Relaxed structures from a DFT study of one Mo atom on free-standing monolayer 1T-TiS2 with two S vacancies, one in each face and as close as they can be

They can include metastable forms and reference structures, such as a clean host or a free molecule. Learned potentials proposed many of the starting structures, and made any amorphous part.

A slab (MoS30Ti16, net moment 2 μB), relaxed in r2SCAN+rVV10:
47
Lattice="13.645 0 0 -6.8225 11.8169 0 0 0 17" pbc="T T F"
S 0.89 2.962 6.376
S 4.566 2.658 6.844
S 10.941 2.437 7.074
S -0.997 5.569 7.094
S 2.704 5.646 7.078
S 7.584 2.495 7.184
S 6.092 5.525 7.293
S 9.321 5.503 7.325
S -2.651 8.438 7.426
S 0.889 8.443 7.358
S -0.89 11.207 7.405
S 4.385 8.443 7.539
S 7.632 8.487 7.64
S -5.659 11.815 7.617
Ti 2.546 1.938 7.696
S 2.824 11.274 7.663
Ti -0.557 1.737 7.777
Ti 0.876 4.69 8.243
Ti 9.115 1.611 8.524
Ti 11.011 4.413 8.497
Ti 4.335 4.513 8.491
Ti 5.761 1.48 8.588
Ti -0.812 7.311 8.689
Ti 7.627 4.486 8.775
Ti 2.542 7.332 8.752
Ti 0.925 10.343 8.818
Ti 9.407 7.337 8.925
Ti -2.372 10.146 8.942
Ti 5.971 7.247 8.99
Ti 4.222 10.021 9.165
Ti 7.517 10.073 9.308
S 12.572 0.05 9.622
S 3.687 0.554 9.58
S 2.463 3.334 9.617
Mo 1.118 1.308 9.685
S -0.569 3.15 9.651
S 7.58 0.606 10.043
S 9.471 3.342 10.035
S 5.86 3.387 10.015
S 0.835 6.263 10.042
S -2.483 6.219 10.117
S 4.169 6.196 10.171
S 7.739 6.242 10.325
S -0.779 9.289 10.278
S 2.46 9.253 10.387
S -4.213 9.359 10.376
S 5.902 9.002 10.624

A slab (MoS30Ti16, net moment 2 μB), relaxed in r2SCAN+rVV10:
47
Lattice="13.645 0 0 -6.8225 11.8169 0 0 0 17" pbc="T T F"
S 10.758 2.942 6.539
S 0.632 2.393 6.83
S 7.5 2.584 6.797
S -0.972 5.606 6.933
S 2.446 5.434 6.994
S 5.899 5.562 7.007
S 4.274 2.397 7.087
S 9.18 5.702 7.075
S 0.787 8.441 7.202
S 4.235 8.45 7.336
S -1.01 11.154 7.339
S 3.809 11.747 7.346
S -2.743 8.536 7.395
S 7.563 8.688 7.499
Ti 12.285 1.65 7.704
Ti 9.201 1.804 8.034
Ti 0.673 4.413 8.246
Ti 4.258 4.558 8.24
S -4.505 11.77 8.216
Ti 10.989 4.526 8.295
Ti 6.247 1.378 8.435
Ti 7.567 4.584 8.431
Ti -0.997 7.305 8.55
Ti 2.394 7.294 8.59
Ti 5.914 7.319 8.737
Ti 9.367 7.384 8.743
Ti 0.56 10.11 8.798
Ti 4.304 10.02 8.972
Ti -2.666 10.422 9.029
Mo 0.798 1.669 9.112
Ti 3.589 1.74 9.146
Ti 7.66 10.16 9.23
S -1.073 3.199 9.549
S 8.096 0.454 9.614
S 12.835 0.033 9.747
S 9.298 3.42 9.679
S 5.745 3.361 9.775
S 0.702 6.221 9.884
S 4.103 6.188 9.931
S 2.224 3.381 9.974
S -2.622 6.298 9.988
S 7.611 6.231 10.068
S 2.47 9.27 10.101
S -0.902 9.168 10.221
S 5.874 8.988 10.423
S 4.862 0.358 10.458
S -4.286 9.216 10.461

A slab (MoS30Ti16, net moment 2 μB), relaxed in r2SCAN+rVV10:
47
Lattice="13.645 0 0 -6.8225 11.8169 0 0 0 17" pbc="T T F"
S 10.577 2.712 6.706
S 1.223 2.542 6.905
S 4.602 2.669 7.042
S 7.52 2.598 7.122
S -0.919 5.396 7.111
S 2.625 5.471 7.197
S 9.218 5.579 7.236
S 0.807 8.343 7.242
S 5.963 5.512 7.313
S 4.25 8.3 7.323
S -2.673 8.441 7.329
S -0.952 11.302 7.312
S 2.631 11.283 7.311
S 7.564 8.387 7.415
Ti -0.979 2.246 7.485
S -4.637 11.455 7.694
S 5.754 11.812 8.222
Ti 9.149 1.655 8.314
Ti 3.212 1.569 8.389
Ti 0.87 4.475 8.481
Ti 10.9 4.496 8.488
Ti -0.893 7.323 8.595
Ti 0.814 10.339 8.618
Ti 6.109 1.52 8.73
Ti 4.327 4.502 8.681
Ti 2.434 7.269 8.702
Ti 4.11 10.04 8.716
Ti 7.593 4.545 8.764
Ti 9.378 7.346 8.808
Ti -2.506 10.271 8.84
Ti 5.886 7.287 8.915
Ti 7.553 10.047 8.906
Mo 0.755 1.453 9.04
S -0.916 3.165 9.677
S 2.399 3.164 9.925
S 9.415 3.345 9.941
S 7.828 0.523 9.988
S 0.752 6.306 10.047
S 4.367 0.535 10.118
S 5.955 3.464 10.137
S -2.559 6.315 10.061
S -0.842 9.309 10.115
S 2.465 9.323 10.13
S 4.12 6.319 10.202
S 7.677 6.375 10.255
S -4.336 9.371 10.26
S 5.808 9.363 10.294

A slab (MoS30Ti16, net moment 2 μB), relaxed in r2SCAN+rVV10:
47
Lattice="13.645 0 0 -6.8225 11.8169 0 0 0 17" pbc="T T F"
S 10.386 2.786 6.577
S 12.483 0.164 6.771
S 1.271 2.462 6.955
S 2.488 11.376 7.005
S 7.306 2.533 7.094
Ti -1.044 2.604 7.065
S -0.871 5.185 7.06
S 4.38 2.5 7.24
S 5.903 5.332 7.188
S 2.6 5.411 7.207
S 9.172 5.546 7.199
S 0.849 8.298 7.151
S 4.356 8.348 7.152
S -0.998 11.261 7.316
S -2.633 8.361 7.361
S 7.626 8.404 7.493
S -4.664 11.336 7.726
Ti 9.008 1.65 8.189
Ti 4.225 10.367 8.173
Ti 10.808 4.423 8.425
Mo 0.19 0.803 8.547
Ti -0.828 7.196 8.505
Ti 0.879 10.324 8.532
Ti 0.942 4.374 8.568
Ti 5.919 7.073 8.601
Ti 2.524 7.364 8.602
Ti 2.854 1.652 8.672
Ti 7.521 4.421 8.723
Ti 5.92 1.426 8.799
Ti 4.242 4.429 8.751
Ti 9.425 7.204 8.84
Ti -2.39 10.17 8.882
Ti 7.881 9.927 9.113
S -0.946 2.811 9.407
S 2.764 9.503 9.828
S 7.816 0.492 9.92
S 9.377 3.275 9.874
S 5.921 10.881 9.942
S -2.466 6.189 10.011
S 0.868 6.336 9.97
S 2.481 3.409 10.143
S 4.229 6.476 10.099
S -0.7 9.199 10.064
S 4.256 0.45 10.177
S 5.939 3.408 10.177
S 7.586 6.365 10.16
S -4.1 9.162 10.423

A slab (MoS30Ti16, net moment 4 μB), relaxed in r2SCAN+rVV10:
47
Lattice="13.645 0 0 -6.8225 11.8169 0 0 0 17" pbc="T T F"
S 10.87 2.684 6.878
S 7.755 8.077 6.882
S 7.588 2.478 7.022
S 5.935 5.34 7.027
S 9.306 5.379 6.995
S 0.84 8.364 7.043
S 4.262 8.387 7.014
S 2.57 11.318 7.013
S 4.292 2.483 7.073
S -0.819 5.421 7.13
S 2.531 5.351 7.104
S -2.541 8.401 7.133
S -0.926 11.338 7.105
S 0.709 2.194 7.406
S -4.57 11.339 7.404
Ti 9.252 1.547 8.344
Ti 5.967 7.249 8.35
Ti 2.531 7.325 8.424
Ti 0.784 10.349 8.426
Mo 0 0.003 8.487
Ti 2.839 1.64 8.527
Ti -1.3 2.258 8.497
Ti 7.656 4.425 8.517
Ti 10.951 4.66 8.503
Ti 9.509 7.159 8.508
Ti -0.833 7.399 8.472
Ti -5.514 9.569 8.5
Ti 3.985 10.183 8.466
Ti 6.04 1.481 8.567
Ti 4.299 4.495 8.57
Ti 0.867 4.573 8.649
Ti -2.425 10.286 8.653
S 11.4 0.485 9.585
S 6.12 9.634 9.584
S 7.751 0.49 9.888
S 9.365 3.423 9.871
S 7.644 6.402 9.875
S 4.298 6.471 9.89
S 2.532 9.341 9.92
S 4.257 0.508 9.983
S 2.566 3.437 9.982
S 5.987 3.461 9.954
S -2.477 6.448 10.004
S 0.891 6.486 9.966
S -0.761 9.346 9.97
S -0.927 3.747 10.118
S -4.043 9.144 10.122

A slab (MoS30Ti16, net moment 2 μB), relaxed in r2SCAN+rVV10:
47
Lattice="13.645 0 0 -6.8225 11.8169 0 0 0 17" pbc="T T F"
S 11.144 2.45 6.725
S 1.006 2.468 6.688
S -0.864 5.447 6.749
S 2.7 5.51 6.807
S 4.362 2.506 6.856
S 7.66 2.497 6.874
S 9.372 5.508 6.939
S 0.865 8.346 6.884
S 2.443 11.27 6.882
S 6.071 5.521 6.958
S -1.014 11.279 7.017
S -2.602 8.462 7.079
S 4.427 8.646 7.087
S 7.743 8.657 7.35
Mo 6.055 10.368 7.955
Ti 9.319 1.535 8.15
Ti -0.742 1.775 8.07
Ti 0.933 4.532 8.083
Ti -2.567 4.47 8.186
Ti 2.708 1.792 8.26
Ti 4.387 4.546 8.301
Ti -0.781 7.265 8.253
Ti 2.496 7.317 8.339
Ti 0.702 10.288 8.293
Ti 6 1.47 8.372
Ti 7.713 4.479 8.399
Ti -4.1 7.316 8.534
Ti 5.961 7.333 8.537
Ti 3.603 10.246 8.61
Ti -2.33 10.156 8.699
S 1.062 0.03 8.751
S 11.457 0.363 9.291
Ti 7.813 9.629 9.517
S -0.748 3.424 9.573
S 4.176 0.536 9.675
S 7.767 0.518 9.688
S 9.49 3.363 9.663
S 2.569 3.519 9.669
S 0.86 6.301 9.697
S 6.009 3.462 9.753
S -2.405 6.225 9.772
S 4.204 6.346 9.815
S 7.734 6.377 9.898
S -0.707 9.213 9.899
S 2.224 9.15 9.974
S 5.627 9.283 10.105
S -3.771 9.082 10.312

A slab (MoS30Ti16, net moment 2 μB), relaxed in r2SCAN+rVV10:
47
Lattice="13.645 0 0 -6.8225 11.8169 0 0 0 17" pbc="T T F"
S 10.591 2.736 6.687
S 1.186 2.532 6.897
S 4.593 2.668 7.023
S 7.526 2.605 7.096
S -0.917 5.445 7.1
S 2.612 5.471 7.184
S 9.225 5.593 7.226
S 0.808 8.357 7.247
S 5.96 5.517 7.301
S 4.248 8.299 7.332
S -2.673 8.456 7.335
S -0.949 11.298 7.31
S 2.642 11.28 7.325
S 7.567 8.394 7.426
Ti -0.997 2.179 7.487
S -4.641 11.454 7.711
Ti 9.148 1.66 8.298
S 5.755 11.783 8.259
Ti 3.213 1.573 8.387
Ti 0.854 4.486 8.46
Ti 10.919 4.5 8.464
Ti -0.896 7.34 8.601
Ti 0.817 10.348 8.628
Ti 6.116 1.529 8.701
Ti 4.324 4.503 8.657
Ti 7.601 4.552 8.743
Ti 2.428 7.271 8.698
Ti 4.108 10.024 8.743
Ti 9.386 7.346 8.813
Ti -2.504 10.284 8.849
Ti 5.886 7.286 8.916
Ti 7.559 10.04 8.932
Mo 0.763 1.449 9.049
S -0.927 3.162 9.649
S 2.391 3.174 9.91
S 9.42 3.354 9.919
S 7.831 0.54 9.981
S 0.746 6.296 10.041
S 4.374 0.55 10.114
S 5.954 3.472 10.111
S -2.554 6.309 10.06
S -0.842 9.323 10.126
S 2.454 9.31 10.145
S 4.117 6.306 10.191
S 7.683 6.368 10.249
S 5.81 9.345 10.313
S -4.325 9.366 10.276

A slab (MoS30Ti16), relaxed in r2SCAN+rVV10:
47
Lattice="13.645 0 0 -6.8225 11.8169 0 0 0 17" pbc="T T F"
S -3.764 11.335 6.534
S 0.833 1.992 6.652
S 10.885 2.586 6.83
S 4.339 2.503 6.897
S 7.539 2.59 6.938
S 2.515 5.436 7.028
S -0.86 5.471 7.002
S 5.881 5.519 7.12
S 9.235 5.581 7.062
S -2.643 8.354 7.069
S 0.864 8.423 7.083
S -0.76 11.342 7.054
S 4.276 8.372 7.264
Mo -5.936 11.423 7.339
S 2.825 11.342 7.422
S 7.566 8.839 7.501
Ti -0.958 1.96 8.025
Ti 2.674 1.342 8.152
Ti 9.102 1.72 8.257
Ti 5.903 1.504 8.439
Ti -2.663 4.623 8.366
Ti -0.894 7.532 8.425
Ti -2.66 10.401 8.395
Ti 4.17 4.359 8.452
Ti 7.561 4.591 8.503
Ti 0.828 4.673 8.477
Ti 2.482 7.32 8.544
Ti 0.831 10.398 8.495
Ti -4.217 7.397 8.615
Ti 5.858 7.257 8.761
Ti 4.144 9.958 8.873
S 5.857 11.73 9.007
Ti 7.583 10.033 9.463
S 2.404 3.253 9.646
S -0.904 3.429 9.723
S 4.205 0.512 9.789
S 7.674 0.619 9.826
S 9.368 3.434 9.793
S 5.883 3.441 9.861
S -2.524 6.413 9.916
S 0.736 6.409 9.94
S -0.851 9.408 9.852
S 4.12 6.24 9.992
S 7.701 6.387 10.02
S 2.384 9.27 10.107
S -4.005 9.368 10.185
S 5.703 9.029 10.466

A slab (MoS30Ti16), relaxed in r2SCAN+rVV10:
47
Lattice="13.645 0 0 -6.8225 11.8169 0 0 0 17" pbc="T T F"
S -4.007 11.418 6.611
S 0.732 2.121 6.739
S 10.83 2.604 6.827
S 7.406 2.702 6.801
S 4.171 2.516 6.889
S -0.946 5.411 6.862
S 2.428 5.382 6.931
S 0.718 8.38 6.941
S -0.954 11.289 6.931
S 5.779 5.533 7.007
S 9.152 5.608 6.992
S -2.769 8.345 6.992
S 4.19 8.269 7.077
S 5.011 11.487 7.116
Mo -6.205 11.301 7.418
S 7.464 8.808 7.475
Ti 12.639 1.711 8.104
Ti 9.017 1.993 8.163
Ti 2.566 1.409 8.291
Ti 5.864 1.488 8.286
Ti 10.978 4.529 8.296
Ti -1.027 7.324 8.303
Ti 4.074 4.33 8.403
Ti 0.747 4.53 8.356
Ti 7.419 4.628 8.428
Ti 2.361 7.291 8.387
Ti 0.451 10.18 8.42
Ti -2.819 10.376 8.355
Ti 9.333 7.372 8.495
Ti 4.318 9.881 8.635
Ti 5.756 7.206 8.65
S 7.826 0.483 9.44
Ti 7.557 9.944 9.527
S 0.55 0.494 9.579
S -1.053 3.427 9.693
S 2.364 3.373 9.721
S 2.368 9.438 9.705
S 4.158 0.482 9.759
S 5.805 3.408 9.781
S 9.218 3.546 9.754
S -2.658 6.411 9.82
S 0.655 6.353 9.803
S -1.006 9.3 9.816
S 4.004 6.291 9.895
S 7.582 6.42 9.954
S -4.022 9.288 10.157
S 5.57 9.122 10.389

A slab (MoS30Ti16), relaxed in r2SCAN+rVV10:
47
Lattice="13.645 0 0 -6.8225 11.8169 0 0 0 17" pbc="T T F"
S -4.204 10.942 6.596
S 4.477 2.717 6.864
S -2.539 8.167 7.092
S -0.865 11.327 7.061
S 7.657 2.455 7.185
S 5.974 5.334 7.199
S 9.371 5.289 7.194
S 0.86 8.292 7.221
S 11.025 2.343 7.318
S -0.848 5.27 7.269
S 2.551 5.404 7.255
S 7.557 8.289 7.266
S 2.443 11.308 7.289
S 0.714 2.245 7.414
Ti 2.874 1.252 7.484
S 4.399 8.603 7.618
Ti -5.503 10.212 8.327
Ti -2.477 10.14 8.356
Ti 5.992 1.509 8.52
Ti 10.984 4.457 8.626
Ti 5.968 7.027 8.6
Ti -0.843 7.233 8.585
Ti 9.391 7.254 8.601
Ti 0.587 10.304 8.599
Ti 9.248 1.513 8.744
Ti 4.147 4.298 8.676
Ti 7.683 4.313 8.703
Ti 0.955 4.413 8.692
Ti 2.499 7.36 8.689
Ti 12.511 1.527 8.904
Ti 3.686 10.385 8.892
S 3.803 0.604 9.535
Mo 1.624 1.822 9.586
S -6.581 11.602 9.825
S -4.179 9.308 9.91
S 7.418 0.457 10.038
S 5.912 3.331 10.027
S -1.013 9.307 9.994
S -2.545 6.327 10.058
S 0.824 6.413 10.093
S 4.273 6.379 10.061
S 7.65 6.366 10.073
S 10.858 0.442 10.229
S 9.364 3.456 10.152
S 2.258 9.299 10.209
S -0.582 3.239 10.259
S 2.622 3.786 10.404

A slab (MoS30Ti16, net moment 2 μB), relaxed in r2SCAN+rVV10:
47
Lattice="13.645 0 0 -6.8225 11.8169 0 0 0 17" pbc="T T F"
S 4.392 2.531 6.91
S 0.827 2.388 7.002
S 7.693 2.464 7.04
S 11 2.474 6.986
S -0.872 5.41 7.028
S 2.586 5.438 7.014
S 5.983 5.421 7.045
S 9.362 5.396 7.036
S -2.564 8.344 7.029
S 7.651 8.277 6.989
S 0.854 8.364 7.05
S -4.336 11.33 6.997
S -0.811 11.332 7.009
S 4.251 8.474 7.137
S 2.651 11.255 7.129
Ti 2.802 1.607 8.166
Ti -0.947 1.681 8.334
Ti -5.823 10.143 8.335
Ti 9.378 1.46 8.44
Ti 0.865 4.464 8.378
Ti 2.515 7.339 8.442
Ti -0.877 7.37 8.437
Ti 5.964 7.382 8.446
Ti -2.507 10.33 8.383
Ti 0.796 10.322 8.447
Ti 6.078 1.467 8.471
Ti 7.678 4.424 8.515
Ti 4.318 4.514 8.479
Ti 11.02 4.476 8.466
Ti 9.398 7.292 8.469
Ti 4.096 10.244 8.756
S 4.184 0.533 9.746
S 2.558 3.345 9.744
S 7.65 0.48 9.891
S 11.103 0.562 9.914
S -0.789 3.366 9.862
S 5.968 3.438 9.877
S 9.382 3.442 9.889
S -2.544 6.401 9.902
S 0.84 6.354 9.853
S 4.246 6.379 9.888
S 7.678 6.395 9.891
S 6.045 9.332 9.905
S -4.292 9.439 9.864
S -0.893 9.353 9.858
S 2.479 9.302 10.021
Mo 6.456 11.603 10.09

A slab (MoS30Ti16), relaxed in r2SCAN+rVV10:
47
Lattice="13.645 0 0 -6.8225 11.8169 0 0 0 17" pbc="T T F"
S -3.703 11.416 6.68
S 0.672 2.013 7.048
S 4.388 2.523 7.001
S -0.868 5.382 7.086
S 2.557 5.401 7.076
S -2.626 8.346 7.121
S 0.846 8.377 7.104
S -0.753 11.375 7.103
S 11.055 2.418 7.198
S 7.743 2.492 7.195
S 5.984 5.535 7.212
S 9.32 5.477 7.167
S 4.268 8.495 7.316
S 2.66 11.292 7.325
Mo -5.89 11.394 7.27
S 7.566 8.854 7.412
Ti 2.708 1.384 8.263
Ti 6.031 1.533 8.543
Ti 4.233 4.383 8.521
Ti 0.847 4.516 8.502
Ti 2.506 7.294 8.532
Ti -0.865 7.418 8.453
Ti 0.726 10.339 8.523
Ti -2.622 10.385 8.51
Ti -2.605 4.511 8.551
Ti 7.678 4.504 8.61
Ti -4.176 7.38 8.633
Ti 9.334 1.486 8.688
Ti 12.639 1.681 8.667
Ti 5.873 7.377 8.711
Ti 3.965 10.173 8.952
Ti 7.66 10.176 9.312
S 2.509 3.306 9.773
S 4.215 0.514 9.874
S 0.791 6.356 9.928
S -0.856 9.339 9.918
S 7.62 0.5 10.012
S 11.163 0.484 10.031
S -0.833 3.499 9.989
S 5.93 3.455 9.957
S 9.372 3.501 10.019
S 4.187 6.344 9.997
S -2.519 6.428 9.991
S 7.675 6.447 10.015
S 2.343 9.235 10.137
S -4.019 9.346 10.171
S 5.752 9.305 10.32

A slab (MoS30Ti16, net moment 2 μB), relaxed in r2SCAN+rVV10:
47
Lattice="13.645 0 0 -6.8225 11.8169 0 0 0 17" pbc="T T F"
S 0.564 2.716 6.589
S 4.596 2.522 6.862
S 2.564 5.414 7.063
S -1.012 5.546 7.095
S 10.953 2.413 7.249
S 7.606 2.505 7.194
S 5.957 5.415 7.174
S 9.269 5.458 7.181
S 0.802 8.423 7.233
S 4.202 8.286 7.3
S 7.549 8.372 7.33
S -2.686 8.454 7.28
S -0.863 11.323 7.26
S -4.535 11.318 7.42
Ti 2.527 1.867 7.489
S 2.844 11.329 7.634
Ti -0.736 1.964 8.309
Ti 0.732 4.612 8.352
Ti 4.313 4.423 8.506
Ti 9.077 1.669 8.6
Ti 10.981 4.511 8.597
Ti 2.413 7.172 8.615
Ti 9.34 7.262 8.621
Ti -0.988 7.492 8.584
Ti 5.81 1.456 8.68
Ti 7.584 4.494 8.696
Ti 0.796 10.311 8.688
Ti -2.546 10.472 8.7
Ti 5.934 7.206 8.769
Ti 4.038 9.818 8.904
Ti 7.568 10.052 8.915
S 2.425 3 9.539
Mo 2.385 0.5 9.592
S -0.083 0.321 9.791
S -0.844 3.549 9.903
S 5.839 3.454 10.03
S 4.106 6.197 10.045
S 0.735 6.299 9.991
S -2.606 6.461 10.049
S 7.671 0.521 10.061
S 9.348 3.45 10.077
S -0.849 9.344 10.094
S 7.688 6.396 10.158
S 2.371 9.138 10.212
S 5.819 9.18 10.251
S -4.31 9.73 10.277
S 4.591 0.385 10.411

A slab (MoS30Ti16, net moment 2 μB), relaxed in r2SCAN+rVV10:
47
Lattice="13.645 0 0 -6.8225 11.8169 0 0 0 17" pbc="T T F"
S 0.799 2.969 6.263
S 10.95 2.949 6.508
S 7.725 2.616 6.736
S 4.418 2.463 6.821
S -0.894 5.749 6.979
S 5.975 5.564 7.143
S 2.643 5.706 7.055
S 9.296 5.694 7.17
S 0.855 8.558 7.452
S 0.69 0.021 7.629
Ti -0.874 1.806 7.554
Ti 2.302 1.796 7.603
S -2.717 8.47 7.588
S 4.374 8.572 7.662
S -1.212 11.211 7.735
S 7.671 8.602 7.824
S 11.049 0.099 7.977
Ti 9.493 1.855 8.063
Ti 6.278 1.605 8.182
Ti 0.831 4.591 8.194
Ti 4.293 4.415 8.321
Ti -2.543 4.554 8.294
Ti 7.686 4.543 8.479
Ti -0.873 7.253 8.76
Ti 2.557 7.342 8.782
Ti 6.01 7.243 8.928
Ti 9.365 7.275 8.997
Ti 0.545 10.197 9.021
Ti -2.626 10.022 9.262
S 8.028 0.592 9.495
S -0.859 3.185 9.476
S 2.412 3.227 9.505
Ti 4.464 9.999 9.457
Mo 0.768 1.398 9.609
Ti -5.887 10.214 9.619
S 2.848 0.082 9.687
S 5.939 3.252 9.744
S 9.492 3.391 9.722
S 0.859 6.201 10.015
S 4.175 6.064 10.056
S -2.479 6.152 10.118
S 7.682 6.075 10.238
S 2.484 9.342 10.364
S -0.867 9.19 10.524
S 6.134 11.624 10.572
S 5.992 8.774 10.736
S -4.23 8.928 10.737

A slab (MoS30Ti16), relaxed in r2SCAN+rVV10:
47
Lattice="13.645 0 0 -6.8225 11.8169 0 0 0 17" pbc="T T F"
S 0.82 2.646 6.636
S 4.346 2.502 6.719
S 11.074 2.49 6.799
S -0.903 5.515 6.763
S 2.662 5.526 6.776
S 7.724 2.431 6.916
S 6.043 5.458 6.905
S 9.355 5.466 6.914
S 0.924 8.41 6.861
Mo 6.11 10.097 6.937
S -2.58 8.455 6.978
S 4.353 8.485 7.024
S -0.818 11.246 6.957
S 7.676 8.362 7.086
S 2.823 11.279 7.06
Ti 2.603 1.806 7.994
S -6.047 11.796 7.968
Ti 0.902 4.608 8.057
Ti -0.892 1.817 8.154
Ti -2.606 4.544 8.248
Ti 4.357 4.525 8.243
Ti -0.74 7.333 8.248
Ti 5.997 1.436 8.282
Ti 2.612 7.41 8.29
Ti 1.014 10.315 8.28
Ti 9.372 1.5 8.362
Ti 7.681 4.431 8.365
Ti 5.918 7.3 8.515
Ti -4.177 7.361 8.456
Ti -2.272 10.155 8.531
Ti 4.28 10.238 8.807
Ti 7.465 9.717 9.06
S 4.015 0.496 9.407
S 2.517 3.437 9.534
S -0.764 3.519 9.599
S 7.701 0.51 9.716
S 11.353 0.596 9.673
S 5.947 3.404 9.688
S 9.448 3.458 9.726
S 0.888 6.37 9.663
S 4.17 6.265 9.793
S 7.718 6.312 9.828
S -2.447 6.365 9.75
S -0.677 9.298 9.82
S 2.443 9.231 9.881
S -4.059 9.309 9.944
S 5.72 9.052 10.364

A slab (MoS30Ti16), relaxed in r2SCAN+rVV10:
47
Lattice="13.645 0 0 -6.8225 11.8169 0 0 0 17" pbc="T T F"
S 1.098 2.767 6.636
S 10.877 2.51 7.056
S 4.375 2.588 7.12
S 7.495 2.522 7.18
S -0.9 5.507 7.172
S 9.264 5.455 7.25
S 2.649 5.554 7.206
S 5.93 5.449 7.337
S -2.63 8.361 7.274
S 0.871 8.416 7.312
S -4.535 11.223 7.327
S -0.882 11.309 7.284
S 7.582 8.3 7.401
S 4.301 8.382 7.466
S 2.803 11.323 7.593
Ti -0.647 2.102 7.94
Ti 2.538 1.581 8.194
Ti 9.09 1.664 8.469
Ti 0.901 4.519 8.484
Ti 10.995 4.459 8.544
Ti -0.863 7.388 8.635
Ti -2.554 10.319 8.638
Ti 5.804 1.504 8.721
Ti 4.206 4.41 8.71
Ti 0.821 10.383 8.718
Ti 7.558 4.486 8.753
Ti 2.462 7.294 8.756
Ti 9.424 7.276 8.752
Ti 7.71 10.002 8.846
Ti 5.916 7.211 8.943
S 12.865 0.023 9.031
Ti 4.215 10.013 9.005
S 3.995 0.54 9.94
S -0.858 3.457 9.914
S 7.636 0.573 10.043
S 2.465 3.334 9.976
S 9.398 3.364 10.022
Mo 0.707 1.721 10.064
S 5.894 3.409 10.14
S -2.537 6.353 10.086
S 0.775 6.361 10.095
S -0.906 9.388 10.084
S 4.156 6.293 10.224
S 7.721 6.304 10.237
S -4.256 9.329 10.2
S 2.472 9.317 10.281
S 5.998 9.174 10.364

A slab (MoS30Ti16, net moment 2 μB), relaxed in r2SCAN+rVV10:
47
Lattice="13.645 0 0 -6.8225 11.8169 0 0 0 17" pbc="T T F"
S -3.832 11.231 6.531
S 7.787 8.304 6.578
S 6.113 5.445 6.828
S 4.373 2.558 6.917
S -2.409 8.287 6.918
S 9.476 5.374 7.037
S 4.048 8.249 6.989
S -0.566 11.372 7.018
S 7.901 2.463 7.116
S 0.859 8.38 7.224
S 0.455 0.696 7.262
S -0.814 5.395 7.322
S 2.788 11.323 7.313
S 11.367 2.468 7.442
S 2.401 5.177 7.404
Ti -5.645 10.225 7.759
Mo 11.886 0.13 7.884
Ti 2.848 1.286 7.995
Ti 6.04 7.472 8.132
Ti -2.404 10.327 8.211
Ti 4.561 4.674 8.268
Ti -4.19 7.344 8.289
Ti 6.128 1.537 8.415
Ti 7.797 4.461 8.48
Ti 2.438 7.214 8.644
Ti -0.916 7.527 8.57
Ti -2.59 4.497 8.709
Ti 3.888 9.765 8.701
Ti 0.821 10.348 8.655
Ti 9.458 1.525 8.768
Ti 0.659 4.74 8.949
S 6.122 9.875 9.165
Ti -0.75 1.968 9.28
S -4.326 9.552 9.493
S 4.221 0.531 9.635
S 1.579 2.582 9.597
S 7.66 6.609 9.685
S 5.932 3.537 9.785
S 4.435 6.492 9.783
S -2.714 6.634 9.945
S -0.936 9.466 9.946
S 7.626 0.548 10.003
S 9.265 3.579 10.069
S 11.232 0.581 10.17
S 0.756 6.576 10.238
S 2.337 9.224 10.225
S -1.107 3.925 10.469

A slab (MoS30Ti16, net moment 2 μB), relaxed in r2SCAN+rVV10:
47
Lattice="13.645 0 0 -6.8225 11.8169 0 0 0 17" pbc="T T F"
S -4.192 10.935 6.595
S 4.49 2.71 6.863
S -2.528 8.161 7.091
S -0.854 11.32 7.061
S 7.67 2.448 7.184
S 5.985 5.327 7.199
S 9.382 5.282 7.191
S 0.871 8.285 7.22
S 11.035 2.336 7.314
S -0.836 5.263 7.267
S 2.563 5.396 7.254
S 7.568 8.281 7.265
S 2.454 11.301 7.288
S 0.726 2.237 7.41
Ti 2.888 1.246 7.483
S 4.41 8.594 7.616
Ti -5.491 10.203 8.326
Ti -2.465 10.134 8.356
Ti 6.004 1.503 8.519
Ti 10.995 4.45 8.624
Ti 5.98 7.019 8.599
Ti -0.832 7.224 8.583
Ti 9.405 7.244 8.598
Ti 0.598 10.297 8.599
Ti 9.259 1.506 8.743
Ti 4.158 4.29 8.677
Ti 7.695 4.306 8.701
Ti 0.967 4.4 8.689
Ti 2.508 7.351 8.687
Ti 12.52 1.523 8.899
Ti 3.697 10.377 8.89
S 3.814 0.597 9.534
Mo 1.634 1.816 9.584
S -6.571 11.595 9.82
S -4.168 9.3 9.908
S 7.43 0.45 10.038
S 5.924 3.324 10.026
S -1.002 9.3 9.993
S -2.534 6.32 10.057
S 0.835 6.404 10.091
S 4.284 6.372 10.06
S 7.662 6.358 10.072
S 10.871 0.434 10.226
S 9.376 3.449 10.151
S 2.27 9.291 10.208
S -0.569 3.231 10.257
S 2.633 3.78 10.405

A slab (MoS30Ti16), relaxed in r2SCAN+rVV10:
47
Lattice="13.645 0 0 -6.8225 11.8169 0 0 0 17" pbc="T T F"
S 1.075 2.51 6.681
S 10.845 2.467 6.829
S 4.483 2.58 6.864
S -0.849 5.365 6.987
S 9.344 5.386 7.01
S 2.638 5.47 7.005
S -2.545 8.312 6.98
S 7.66 8.315 7.011
S 0.896 8.358 7.043
S -4.335 11.33 6.966
S -0.794 11.317 6.987
S 7.68 2.477 7.082
S 6.034 5.462 7.075
S 2.609 11.3 7.123
S 4.315 8.508 7.226
Ti -0.833 1.638 7.687
Ti 2.861 1.64 8.048
Ti 0.952 4.438 8.293
Ti -5.809 10.135 8.331
Ti -2.506 10.329 8.311
Ti 11.002 4.435 8.367
Ti -0.853 7.313 8.391
Ti 9.449 1.428 8.488
Ti 6.099 1.476 8.478
Ti 7.691 4.398 8.547
Ti 4.32 4.522 8.468
Ti -4.213 7.303 8.45
Ti 5.978 7.305 8.501
Ti 2.589 7.432 8.48
Ti 0.793 10.283 8.458
Ti 4.115 10.43 8.734
S -0.74 2.957 9.589
Mo 12.716 0.417 9.728
S 4.167 0.523 9.676
S 2.559 3.319 9.685
S -2.494 6.336 9.834
S 0.842 6.279 9.791
S -0.918 9.321 9.806
S -4.229 9.397 9.803
S 7.58 0.44 9.897
S 5.981 3.438 9.896
S 9.452 3.467 9.878
S 4.268 6.414 9.925
S 7.696 6.433 9.914
S 6.152 9.796 9.945
S 2.438 9.292 9.999
S 10.53 0.399 10.319
